Relaxed structures: P6222 NbSi2(10-10) on Fm-3m Cu(111)

3 cells of NbSi2(10-10) on 17 of Cu(111), with [0001] along [2-31]; the film is strained by +2.2% and −2.8% in the plane and +0.1% along its normal. The learned potential PET-MAD placed the film on the substrate, for up to three pairs of terminations. DFT then relaxed up to 6 Å on each side of the interface, with the rest of the substrate held and the rest of the film rigid, and the same atoms of each slab alone.

The interface (102 Cu, 27 Nb and 54 Si atoms), relaxed in r2SCAN+rVV10:
183
Lattice="-1.262 6.5574 0 -13.8817 -2.1858 0 0 0 38.4" pbc="T T F"
Cu -12.619 -1.462 7.614
Cu -10.095 -1.462 7.614
Cu -13.881 0.724 7.614
Cu -11.357 0.724 7.614
Cu -8.833 0.724 7.614
Cu -6.309 0.724 7.614
Cu -3.785 0.724 7.614
Cu -1.261 0.724 7.614
Cu -12.619 2.91 7.614
Cu -10.095 2.91 7.614
Cu -7.571 2.909 7.614
Cu -5.047 2.91 7.614
Cu -2.523 2.909 7.614
Cu -8.833 5.095 7.614
Cu -6.309 5.095 7.614
Cu -3.785 5.095 7.614
Cu -1.261 5.095 7.614
Cu -13.882 -0.734 9.641
Cu -11.358 -0.734 9.641
Cu -8.834 -0.734 9.641
Cu -6.31 -0.734 9.641
Cu -12.62 1.452 9.641
Cu -10.096 1.452 9.641
Cu -7.572 1.452 9.641
Cu -5.048 1.452 9.641
Cu -2.524 1.452 9.641
Cu -13.882 3.638 9.641
Cu -11.358 3.638 9.641
Cu -8.834 3.638 9.641
Cu -6.31 3.638 9.641
Cu -3.786 3.638 9.641
Cu -1.262 3.638 9.641
Cu -5.048 5.824 9.641
Cu -2.524 5.824 9.641
Cu -13.877 -2.184 11.674
Cu -12.615 0.002 11.674
Cu -10.091 0.002 11.674
Cu -7.567 0.002 11.674
Cu -5.043 0.002 11.674
Cu -2.519 0.002 11.674
Cu -13.877 2.188 11.674
Cu -11.353 2.188 11.674
Cu -8.829 2.188 11.674
Cu -6.305 2.188 11.674
Cu -3.781 2.188 11.674
Cu -1.257 2.188 11.674
Cu -12.615 4.374 11.674
Cu -10.091 4.374 11.674
Cu -7.567 4.374 11.674
Cu -5.043 4.374 11.674
Cu -2.519 4.374 11.674
Cu -10.098 -1.456 13.718
Cu -12.609 -1.427 13.724
Cu -13.89 0.747 13.706
Cu -11.357 0.748 13.746
Cu -8.84 0.71 13.734
Cu -6.3 0.714 13.739
Cu -3.78 0.733 13.716
Cu -1.265 0.741 13.716
Cu -12.646 2.922 13.709
Cu -10.086 2.908 13.741
Cu -7.568 2.886 13.706
Cu -5.033 2.906 13.729
Cu -2.524 2.928 13.709
Cu -8.818 5.081 13.748
Cu -6.305 5.102 13.711
Cu -3.788 5.098 13.737
Cu -1.269 5.144 13.705
Cu -13.897 -0.679 15.736
Cu -2.532 1.505 15.748
Cu -11.411 3.597 15.711
Cu -6.317 3.636 15.693
Cu -1.29 3.754 15.699
Cu -8.83 -0.8 15.768
Cu -6.263 -0.762 15.828
Cu -11.336 -0.702 15.805
Cu -10.069 1.428 15.84
Cu -7.58 1.393 15.762
Cu -5.014 1.442 15.8
Cu -12.671 1.48 15.772
Cu -8.767 3.568 15.8
Cu -3.761 3.649 15.813
Cu -13.929 3.723 15.777
Cu -5.058 5.859 15.753
Cu -2.554 5.876 15.79
Cu -6.325 2.231 17.672
Cu -1.289 2.437 17.66
Cu -10.148 4.075 17.675
Cu -5.143 4.384 17.678
Cu -7.565 -0.114 17.794
Cu -12.664 -0.005 17.814
Cu -2.635 0.124 17.797
Cu -11.388 2.046 17.815
Cu -13.968 2.305 17.81
Cu -12.644 4.32 17.808
Cu -0.217 0.232 17.896
Cu -9.967 -0.279 17.982
Cu -8.8 1.987 18.046
Cu -3.831 2.276 17.994
Cu -7.62 4.304 18.019
Cu -2.639 4.556 18.005
Cu -5.105 0.027 18.098
Si -11.345 0.494 19.648
Si -6.71 1.087 19.609
Si -2.089 1.647 19.591
Si -14.033 3.938 19.628
Si -9.436 4.98 19.586
Si -4.807 5.535 19.621
Si -5.763 3.317 19.824
Si -10.298 2.668 19.916
Si -1.204 3.95 19.923
Nb -13.526 -0.2 20.726
Nb -11.867 4.629 20.732
Nb -8.901 0.626 20.772
Nb -4.284 1.3 20.768
Nb -7.238 5.331 20.767
Nb -2.608 5.996 20.762
Si -12.698 2.216 21.489
Si -3.457 3.658 21.547
Si -8.058 2.97 21.554
Si -11.21 0.2 22.191
Si -6.587 0.942 22.197
Si -1.966 1.645 22.185
Si -14.183 4.234 22.187
Si -9.549 4.978 22.187
Si -4.931 5.686 22.196
Nb -10.387 2.598 22.856
Nb -5.758 3.313 22.876
Nb -1.128 4.025 22.854
Si -13.41 -0.144 23.478
Si -8.789 0.596 23.497
Si -4.16 1.313 23.497
Si -11.987 4.579 23.482
Si -7.356 5.312 23.498
Si -2.726 6.028 23.493
Si -12.699 2.218 24.168
Si -8.073 2.952 24.177
Si -3.441 3.673 24.177
Nb -11.126 0.207 24.91
Nb -6.499 0.936 24.91
Nb -1.872 1.664 24.91
Nb -14.27 4.23 24.911
Nb -9.643 4.959 24.911
Nb -5.016 5.688 24.911
Si -10.384 2.583 25.68
Si -5.757 3.312 25.68
Si -1.13 4.04 25.68
Si -13.499 -0.164 26.326
Si -8.872 0.564 26.326
Si -4.245 1.293 26.326
Si -11.892 4.602 26.331
Si -7.265 5.331 26.331
Si -2.637 6.059 26.331
Nb -12.7 2.219 26.967
Nb -8.073 2.948 26.967
Nb -3.445 3.677 26.967
Si -11.101 0.221 27.641
Si -6.474 0.95 27.641
Si -1.846 1.678 27.641
Si -14.295 4.217 27.648
Si -9.668 4.945 27.648
Si -5.041 5.674 27.648
Si -10.387 2.585 28.272
Si -5.76 3.313 28.272
Si -1.132 4.042 28.272
Nb -13.466 -0.146 29.02
Nb -8.839 0.582 29.02
Nb -4.212 1.311 29.02
Nb -11.934 4.591 29.026
Nb -7.307 5.319 29.026
Nb -2.68 6.048 29.026
Si -12.702 2.222 29.829
Si -8.075 2.951 29.829
Si -3.447 3.679 29.829
Si -11.109 0.236 30.43
Si -6.482 0.965 30.43
Si -1.855 1.694 30.43
Si -14.284 4.207 30.435
Si -9.656 4.935 30.435
Si -5.029 5.664 30.435
Nb -10.388 2.587 30.911
Nb -5.761 3.316 30.911
Nb -1.134 4.045 30.911

The strained slab of P6222 NbSi2(10-10) alone (27 Nb and 54 Si atoms), relaxed in r2SCAN+rVV10:
81
Lattice="-1.262 6.5574 0 -13.8817 -2.1858 0 0 0 25.6" pbc="T T F"
Si -11.301 0.426 7.131
Si -6.674 1.155 7.131
Si -2.047 1.883 7.131
Si -14.113 4.012 7.132
Si -9.486 4.741 7.132
Si -4.858 5.469 7.132
Si -10.394 2.584 7.697
Si -5.767 3.312 7.697
Si -1.139 4.041 7.697
Nb -13.492 -0.18 8.284
Nb -8.865 0.549 8.284
Nb -4.237 1.278 8.284
Nb -11.923 4.619 8.284
Nb -7.295 5.348 8.284
Nb -2.668 6.076 8.284
Si -12.707 2.22 9.017
Si -8.08 2.948 9.017
Si -3.453 3.677 9.017
Si -11.209 0.209 9.698
Si -6.582 0.937 9.698
Si -1.955 1.666 9.698
Si -14.205 4.232 9.699
Si -9.578 4.96 9.699
Si -4.951 5.689 9.699
Nb -10.394 2.585 10.419
Nb -5.766 3.313 10.419
Nb -1.139 4.042 10.419
Si -13.417 -0.14 10.994
Si -8.789 0.589 10.994
Si -4.162 1.317 10.994
Si -11.998 4.581 10.995
Si -7.371 5.309 10.995
Si -2.744 6.038 10.995
Si -12.707 2.221 11.709
Si -8.08 2.949 11.709
Si -3.453 3.678 11.709
Nb -11.135 0.209 12.431
Nb -6.508 0.938 12.431
Nb -1.881 1.666 12.431
Nb -14.28 4.232 12.431
Nb -9.652 4.961 12.431
Nb -5.025 5.69 12.431
Si -10.394 2.585 13.2
Si -5.766 3.314 13.2
Si -1.139 4.043 13.2
Si -13.509 -0.162 13.847
Si -8.881 0.566 13.847
Si -4.254 1.295 13.847
Si -11.901 4.604 13.851
Si -7.274 5.333 13.851
Si -2.647 6.061 13.851
Nb -12.709 2.221 14.487
Nb -8.082 2.95 14.487
Nb -3.454 3.679 14.487
Si -11.11 0.223 15.162
Si -6.483 0.952 15.162
Si -1.855 1.68 15.162
Si -14.304 4.219 15.168
Si -9.677 4.947 15.168
Si -5.05 5.676 15.168
Si -10.396 2.587 15.792
Si -5.769 3.315 15.792
Si -1.141 4.044 15.792
Nb -13.476 -0.144 16.541
Nb -8.848 0.584 16.541
Nb -4.221 1.313 16.541
Nb -11.943 4.593 16.546
Nb -7.316 5.321 16.546
Nb -2.689 6.05 16.546
Si -12.711 2.224 17.349
Si -8.084 2.953 17.349
Si -3.457 3.681 17.349
Si -11.118 0.238 17.95
Si -6.491 0.967 17.95
Si -1.864 1.696 17.95
Si -14.293 4.209 17.955
Si -9.666 4.937 17.955
Si -5.038 5.666 17.955
Nb -10.397 2.589 18.431
Nb -5.77 3.318 18.431
Nb -1.143 4.047 18.431

The interface (102 Cu, 27 Nb and 54 Si atoms), relaxed in r2SCAN+rVV10:
183
Lattice="-1.262 6.5574 0 -13.8817 -2.1858 0 0 0 38.4" pbc="T T F"
Cu -12.619 -1.462 7.626
Cu -10.095 -1.462 7.626
Cu -13.881 0.724 7.626
Cu -11.357 0.724 7.626
Cu -8.833 0.724 7.626
Cu -6.309 0.724 7.626
Cu -3.785 0.724 7.626
Cu -1.261 0.724 7.626
Cu -12.619 2.91 7.626
Cu -10.095 2.91 7.626
Cu -7.571 2.909 7.626
Cu -5.047 2.91 7.626
Cu -2.523 2.909 7.626
Cu -8.833 5.095 7.626
Cu -6.309 5.095 7.626
Cu -3.785 5.095 7.626
Cu -1.261 5.095 7.626
Cu -13.882 -0.734 9.653
Cu -11.358 -0.734 9.653
Cu -8.834 -0.734 9.653
Cu -6.31 -0.734 9.653
Cu -12.62 1.452 9.653
Cu -10.096 1.452 9.653
Cu -7.572 1.452 9.653
Cu -5.048 1.452 9.653
Cu -2.524 1.452 9.653
Cu -13.882 3.638 9.653
Cu -11.358 3.638 9.653
Cu -8.834 3.638 9.653
Cu -6.31 3.638 9.653
Cu -3.786 3.638 9.653
Cu -1.262 3.638 9.653
Cu -5.048 5.824 9.653
Cu -2.524 5.824 9.653
Cu -13.877 -2.184 11.686
Cu -12.615 0.002 11.686
Cu -10.091 0.002 11.686
Cu -7.567 0.002 11.686
Cu -5.043 0.002 11.686
Cu -2.519 0.002 11.686
Cu -13.877 2.188 11.686
Cu -11.353 2.188 11.686
Cu -8.829 2.188 11.686
Cu -6.305 2.188 11.686
Cu -3.781 2.188 11.686
Cu -1.257 2.188 11.686
Cu -12.615 4.374 11.686
Cu -10.091 4.374 11.686
Cu -7.567 4.374 11.686
Cu -5.043 4.374 11.686
Cu -2.519 4.374 11.686
Cu -10.146 -1.467 13.709
Cu -12.659 -1.447 13.748
Cu -11.396 0.732 13.735
Cu -8.84 0.729 13.707
Cu -6.313 0.742 13.743
Cu -3.776 0.757 13.711
Cu -10.101 2.967 13.713
Cu -5.029 2.976 13.731
Cu -8.824 5.065 13.68
Cu -6.31 5.104 13.698
Cu -3.743 5.102 13.73
Cu -1.261 5.127 13.725
Cu -13.878 0.713 13.807
Cu -1.257 0.755 13.801
Cu -12.624 2.891 13.766
Cu -7.575 2.902 13.777
Cu -2.532 2.932 13.781
Cu -8.801 -0.842 15.622
Cu -10.145 1.552 15.619
Cu -5.006 5.813 15.642
Cu -6.39 -0.823 15.687
Cu -5.045 1.599 15.685
Cu -1.243 3.759 15.742
Cu -11.426 -0.737 15.752
Cu -7.633 1.38 15.849
Cu -2.562 1.501 15.826
Cu -11.407 3.643 15.836
Cu -13.859 3.683 15.753
Cu -6.341 3.67 15.8
Cu -2.558 5.872 15.842
Cu -8.801 3.548 15.93
Cu -12.681 1.447 16.005
Cu -3.731 3.69 16.047
Cu -13.947 -0.742 16.218
Cu -5.104 0.039 17.35
Cu -9.914 0.11 17.37
Cu -6.337 2.183 17.782
Cu -1.61 2.703 17.765
Cu -10.134 4.381 17.786
Cu -5.287 4.494 17.83
Cu -1.163 5.642 17.768
Cu -7.538 -0.043 17.948
Cu -2.639 0.126 17.879
Cu -11.146 2.118 17.857
Cu -12.268 -0.228 18.053
Cu -12.648 4.084 18.114
Cu -3.944 2.238 18.222
Cu -7.657 4.365 18.335
Cu -8.755 2.144 18.445
Cu -13.478 1.724 18.624
Cu -3.067 4.535 18.711
Nb -0.59 0.978 19.461
Nb -9.838 -0.499 19.688
Nb -5.285 0.251 19.7
Si -9.542 4.059 20.047
Si -11.45 1.432 20.107
Si -6.848 2.244 20.071
Si -2.082 2.943 20.115
Si -14.297 3.349 20.104
Si -4.975 4.882 20.143
Si -12.204 -0.882 20.641
Si -2.9 0.632 20.641
Si -7.563 -0.12 20.815
Nb -4.521 2.606 21.435
Nb -11.857 3.708 21.439
Nb -13.752 1.148 21.482
Nb -9.17 1.878 21.468
Nb -7.228 4.44 21.476
Nb -2.629 5.169 21.491
Si -0.619 0.972 22.29
Si -9.88 -0.492 22.359
Si -5.244 0.255 22.363
Si -11.407 1.53 22.891
Si -6.774 2.263 22.887
Si -2.139 2.989 22.879
Si -14.244 3.33 22.879
Si -9.613 4.056 22.887
Si -4.98 4.788 22.894
Nb -12.193 -0.851 23.606
Nb -7.563 -0.117 23.621
Nb -2.929 0.614 23.604
Si -13.8 1.159 24.202
Si -9.176 1.886 24.201
Si -4.543 2.613 24.193
Si -11.842 3.705 24.19
Si -7.213 4.435 24.203
Si -2.584 5.16 24.201
Si -9.881 -0.486 24.931
Si -5.243 0.248 24.933
Si -0.621 0.975 24.918
Nb -11.447 1.529 25.635
Nb -6.82 2.257 25.635
Nb -2.193 2.986 25.635
Nb -14.192 3.334 25.635
Nb -9.565 4.062 25.635
Nb -4.938 4.791 25.635
Si -12.19 -0.848 26.419
Si -7.562 -0.119 26.419
Si -2.935 0.61 26.419
Si -13.703 1.148 27.033
Si -9.076 1.877 27.033
Si -4.449 2.605 27.033
Si -11.932 3.715 27.03
Si -7.305 4.444 27.03
Si -2.678 5.172 27.03
Nb -9.877 -0.482 27.694
Nb -5.25 0.246 27.694
Nb -0.623 0.975 27.694
Si -11.506 1.546 28.297
Si -6.879 2.275 28.297
Si -2.252 3.003 28.297
Si -14.131 3.32 28.297
Si -9.504 4.049 28.297
Si -4.876 4.777 28.297
Si -12.188 -0.846 29.116
Si -7.56 -0.117 29.116
Si -2.933 0.611 29.116
Nb -13.801 1.169 29.738
Nb -9.174 1.897 29.738
Nb -4.547 2.626 29.738
Nb -11.838 3.699 29.737
Nb -7.211 4.428 29.737
Nb -2.584 5.156 29.737
Si -9.877 -0.48 30.454
Si -5.249 0.248 30.454
Si -0.622 0.977 30.454
Si -11.537 1.267 30.843
Si -6.91 1.995 30.843
Si -2.282 2.724 30.843
Si -14.101 3.612 30.849
Si -9.474 4.34 30.849
Si -4.846 5.069 30.849

The strained slab of P6222 NbSi2(10-10) alone (27 Nb and 54 Si atoms), relaxed in r2SCAN+rVV10:
81
Lattice="-1.262 6.5574 0 -13.8817 -2.1858 0 0 0 25.6" pbc="T T F"
Nb -9.884 -0.473 7.194
Nb -5.257 0.256 7.194
Nb -0.629 0.985 7.194
Si -11.354 1.491 7.633
Si -6.727 2.219 7.633
Si -2.1 2.948 7.633
Si -14.303 3.393 7.633
Si -9.676 4.121 7.633
Si -5.048 4.85 7.633
Si -12.197 -0.837 8.295
Si -7.57 -0.108 8.295
Si -2.943 0.62 8.295
Nb -13.746 1.175 9.005
Nb -9.118 1.903 9.005
Nb -4.491 2.632 9.005
Nb -11.911 3.708 9.005
Nb -7.284 4.437 9.005
Nb -2.657 5.166 9.005
Si -9.883 -0.473 9.841
Si -5.256 0.256 9.841
Si -0.629 0.984 9.841
Si -11.383 1.534 10.405
Si -6.755 2.262 10.405
Si -2.128 2.991 10.405
Si -14.274 3.35 10.405
Si -9.646 4.079 10.405
Si -5.019 4.807 10.405
Nb -12.197 -0.837 11.126
Nb -7.57 -0.108 11.126
Nb -2.943 0.62 11.126
Si -13.806 1.169 11.724
Si -9.179 1.898 11.724
Si -4.552 2.626 11.724
Si -11.849 3.715 11.724
Si -7.222 4.443 11.724
Si -2.595 5.172 11.724
Si -9.883 -0.473 12.46
Si -5.256 0.256 12.46
Si -0.629 0.984 12.46
Nb -11.455 1.539 13.162
Nb -6.828 2.268 13.162
Nb -2.2 2.996 13.162
Nb -14.2 3.345 13.161
Nb -9.573 4.073 13.161
Nb -4.946 4.802 13.161
Si -12.197 -0.837 13.946
Si -7.57 -0.108 13.946
Si -2.943 0.62 13.946
Si -13.711 1.159 14.559
Si -9.084 1.887 14.559
Si -4.456 2.616 14.559
Si -11.94 3.726 14.556
Si -7.313 4.454 14.556
Si -2.686 5.183 14.556
Nb -9.885 -0.472 15.22
Nb -5.257 0.257 15.22
Nb -0.63 0.985 15.22
Si -11.514 1.557 15.823
Si -6.886 2.285 15.823
Si -2.259 3.014 15.823
Si -14.138 3.331 15.823
Si -9.511 4.06 15.823
Si -4.884 4.788 15.823
Si -12.195 -0.835 16.643
Si -7.568 -0.107 16.643
Si -2.941 0.622 16.643
Nb -13.809 1.179 17.264
Nb -9.181 1.908 17.264
Nb -4.554 2.636 17.264
Nb -11.846 3.71 17.264
Nb -7.219 4.438 17.264
Nb -2.591 5.167 17.264
Si -9.884 -0.47 17.98
Si -5.257 0.259 17.98
Si -0.63 0.987 17.98
Si -11.545 1.277 18.37
Si -6.917 2.006 18.37
Si -2.29 2.735 18.37
Si -14.108 3.622 18.375
Si -9.481 4.351 18.375
Si -4.854 5.08 18.375

The interface (102 Cu, 27 Nb and 54 Si atoms), relaxed in r2SCAN+rVV10:
183
Lattice="-1.262 6.5574 0 -13.8817 -2.1858 0 0 0 38.4" pbc="T T F"
Cu -12.619 -1.462 7.479
Cu -10.095 -1.462 7.479
Cu -13.881 0.724 7.479
Cu -11.357 0.724 7.479
Cu -8.833 0.724 7.479
Cu -6.309 0.724 7.479
Cu -3.785 0.724 7.479
Cu -1.261 0.724 7.479
Cu -12.619 2.91 7.479
Cu -10.095 2.91 7.479
Cu -7.571 2.909 7.479
Cu -5.047 2.91 7.479
Cu -2.523 2.909 7.479
Cu -8.833 5.095 7.479
Cu -6.309 5.095 7.479
Cu -3.785 5.095 7.479
Cu -1.261 5.095 7.479
Cu -13.882 -0.734 9.506
Cu -11.358 -0.734 9.506
Cu -8.834 -0.734 9.506
Cu -6.31 -0.734 9.506
Cu -12.62 1.452 9.506
Cu -10.096 1.452 9.506
Cu -7.572 1.452 9.506
Cu -5.048 1.452 9.506
Cu -2.524 1.452 9.506
Cu -13.882 3.638 9.506
Cu -11.358 3.638 9.506
Cu -8.834 3.638 9.506
Cu -6.31 3.638 9.506
Cu -3.786 3.638 9.506
Cu -1.262 3.638 9.506
Cu -5.048 5.824 9.506
Cu -2.524 5.824 9.506
Cu -13.877 -2.184 11.539
Cu -12.615 0.002 11.539
Cu -10.091 0.002 11.539
Cu -7.567 0.002 11.539
Cu -5.043 0.002 11.539
Cu -2.519 0.002 11.539
Cu -13.877 2.188 11.539
Cu -11.353 2.188 11.539
Cu -8.829 2.188 11.539
Cu -6.305 2.188 11.539
Cu -3.781 2.188 11.539
Cu -1.257 2.188 11.539
Cu -12.615 4.374 11.539
Cu -10.091 4.374 11.539
Cu -7.567 4.374 11.539
Cu -5.043 4.374 11.539
Cu -2.519 4.374 11.539
Cu -12.62 -1.444 13.583
Cu -10.093 -1.433 13.602
Cu -13.878 0.742 13.598
Cu -11.358 0.738 13.586
Cu -8.833 0.728 13.632
Cu -6.315 0.725 13.576
Cu -3.776 0.727 13.583
Cu -1.256 0.735 13.568
Cu -12.608 2.939 13.582
Cu -10.097 2.909 13.6
Cu -7.578 2.925 13.612
Cu -5.046 2.91 13.584
Cu -2.519 2.925 13.599
Cu -8.861 5.097 13.608
Cu -6.318 5.099 13.579
Cu -3.788 5.092 13.565
Cu -1.251 5.093 13.573
Cu -6.314 -0.765 15.609
Cu -13.904 -0.704 15.627
Cu -11.374 -0.704 15.642
Cu -5.038 1.434 15.61
Cu -12.615 1.528 15.616
Cu -7.54 1.463 15.644
Cu -2.498 1.476 15.625
Cu -13.896 3.647 15.604
Cu -6.258 3.632 15.64
Cu -11.336 3.697 15.638
Cu -5.04 5.791 15.601
Cu -2.512 5.815 15.567
Cu -10.119 1.433 15.68
Cu -8.873 3.617 15.685
Cu -1.25 3.621 15.683
Cu -3.8 3.651 15.653
Cu -8.851 -0.719 15.752
Cu -2.511 -0.014 17.537
Cu -5.002 -0.027 17.607
Cu -0.026 0.015 17.607
Cu -12.654 0.151 17.604
Cu -3.775 2.217 17.649
Cu -7.531 4.22 17.614
Cu -12.715 4.398 17.635
Cu -7.432 -0.02 17.678
Cu -8.831 2.057 17.698
Cu -6.241 2.162 17.738
Cu -11.344 2.305 17.689
Cu -2.527 4.339 17.655
Cu -13.924 2.216 17.75
Cu -10.252 -0.048 17.929
Cu -9.923 4.42 17.964
Cu -1.278 2.223 18.09
Cu -5.024 4.33 18.114
Si -3.66 0.743 19.431
Si -2.619 5.805 19.44
Si -13.32 -0.87 19.478
Si -8.691 0.402 19.541
Si -11.52 3.964 19.537
Si -6.873 5.247 19.482
Nb -12.453 1.671 20.089
Nb -7.737 2.695 20.08
Nb -3.151 3.273 20.139
Si -10.795 -0.22 20.646
Si -9.401 4.58 20.643
Si -6.251 0.657 20.759
Si -1.537 1.386 20.769
Si -13.947 3.709 20.752
Si -4.766 5.164 20.765
Si -10.094 2.183 21.279
Si -5.454 2.898 21.407
Si -0.854 3.653 21.413
Nb -13.121 -0.592 22.091
Nb -8.531 0.159 22.124
Nb -3.888 0.891 22.093
Nb -11.66 4.204 22.124
Nb -7.066 4.956 22.091
Nb -2.419 5.659 22.096
Si -12.402 1.799 22.867
Si -7.788 2.565 22.866
Si -3.154 3.274 22.902
Si -10.88 -0.205 23.548
Si -6.266 0.53 23.544
Si -1.628 1.243 23.544
Si -13.924 3.834 23.544
Si -9.309 4.569 23.547
Si -4.68 5.307 23.543
Nb -10.096 2.183 24.189
Nb -5.467 2.913 24.196
Nb -0.842 3.638 24.198
Si -13.107 -0.541 24.857
Si -8.479 0.187 24.857
Si -3.852 0.916 24.857
Si -11.709 4.176 24.859
Si -7.082 4.905 24.859
Si -2.455 5.633 24.859
Si -12.41 1.818 25.541
Si -7.783 2.546 25.541
Si -3.156 3.275 25.541
Nb -10.838 -0.193 26.261
Nb -6.21 0.535 26.261
Nb -1.583 1.264 26.261
Nb -13.981 3.832 26.262
Nb -9.354 4.561 26.262
Nb -4.726 5.29 26.262
Si -10.097 2.183 27.064
Si -5.469 2.911 27.064
Si -0.842 3.64 27.064
Si -13.205 -0.582 27.702
Si -8.578 0.147 27.702
Si -3.95 0.875 27.702
Si -11.607 4.221 27.704
Si -6.98 4.949 27.704
Si -2.353 5.678 27.704
Nb -12.412 1.821 28.298
Nb -7.784 2.549 28.298
Nb -3.157 3.278 28.298
Si -10.795 -0.147 29.058
Si -6.168 0.582 29.058
Si -1.541 1.31 29.058
Si -14.024 3.786 29.059
Si -9.397 4.514 29.059
Si -4.77 5.243 29.059
Si -10.095 2.188 29.685
Si -5.467 2.917 29.685
Si -0.84 3.646 29.685
Nb -13.111 -0.552 30.337
Nb -8.484 0.176 30.337
Nb -3.857 0.905 30.337
Nb -11.71 4.196 30.34
Nb -7.083 4.924 30.34
Nb -2.455 5.653 30.34
Si -12.382 1.812 31.032
Si -7.754 2.541 31.032
Si -3.127 3.269 31.032

The strained slab of P6222 NbSi2(10-10) alone (27 Nb and 54 Si atoms), relaxed in r2SCAN+rVV10:
81
Lattice="-1.262 6.5574 0 -13.8817 -2.1858 0 0 0 25.6" pbc="T T F"
Si -12.691 -0.598 6.908
Si -8.064 0.13 6.908
Si -3.437 0.859 6.908
Si -12.162 4.236 6.895
Si -7.535 4.964 6.895
Si -2.908 5.693 6.895
Nb -12.406 1.818 7.788
Nb -7.779 2.547 7.788
Nb -3.151 3.275 7.788
Si -10.812 -0.158 8.367
Si -6.185 0.571 8.367
Si -1.557 1.3 8.367
Si -14 3.78 8.389
Si -9.373 4.509 8.389
Si -4.746 5.237 8.389
Si -10.094 2.179 8.945
Si -5.466 2.907 8.945
Si -0.839 3.636 8.945
Nb -13.145 -0.571 9.713
Nb -8.518 0.157 9.713
Nb -3.891 0.886 9.713
Nb -11.671 4.202 9.713
Nb -7.044 4.93 9.713
Nb -2.417 5.659 9.713
Si -12.407 1.815 10.495
Si -7.78 2.543 10.495
Si -3.152 3.272 10.495
Si -10.886 -0.207 11.152
Si -6.259 0.521 11.152
Si -1.632 1.25 11.152
Si -13.928 3.838 11.155
Si -9.301 4.566 11.155
Si -4.674 5.295 11.155
Nb -10.094 2.179 11.787
Nb -5.466 2.908 11.787
Nb -0.839 3.637 11.787
Si -13.105 -0.544 12.461
Si -8.478 0.184 12.461
Si -3.851 0.913 12.461
Si -11.708 4.173 12.463
Si -7.08 4.902 12.463
Si -2.453 5.631 12.463
Si -12.409 1.815 13.145
Si -7.782 2.543 13.145
Si -3.154 3.272 13.145
Nb -10.836 -0.196 13.865
Nb -6.209 0.532 13.865
Nb -1.582 1.261 13.865
Nb -13.979 3.83 13.866
Nb -9.352 4.558 13.866
Nb -4.725 5.287 13.866
Si -10.095 2.18 14.668
Si -5.468 2.909 14.668
Si -0.841 3.637 14.668
Si -13.203 -0.584 15.306
Si -8.576 0.144 15.306
Si -3.949 0.873 15.306
Si -11.606 4.218 15.308
Si -6.979 4.947 15.308
Si -2.351 5.675 15.308
Nb -12.41 1.818 15.902
Nb -7.783 2.547 15.902
Nb -3.156 3.275 15.902
Si -10.794 -0.149 16.662
Si -6.167 0.579 16.662
Si -1.539 1.308 16.662
Si -14.023 3.783 16.663
Si -9.396 4.512 16.663
Si -4.768 5.24 16.663
Si -10.093 2.186 17.289
Si -5.466 2.914 17.289
Si -0.839 3.643 17.289
Nb -13.11 -0.555 17.941
Nb -8.483 0.173 17.941
Nb -3.856 0.902 17.941
Nb -11.708 4.193 17.944
Nb -7.081 4.921 17.944
Nb -2.454 5.65 17.944
Si -12.38 1.81 18.636
Si -7.753 2.538 18.636
Si -3.126 3.267 18.636
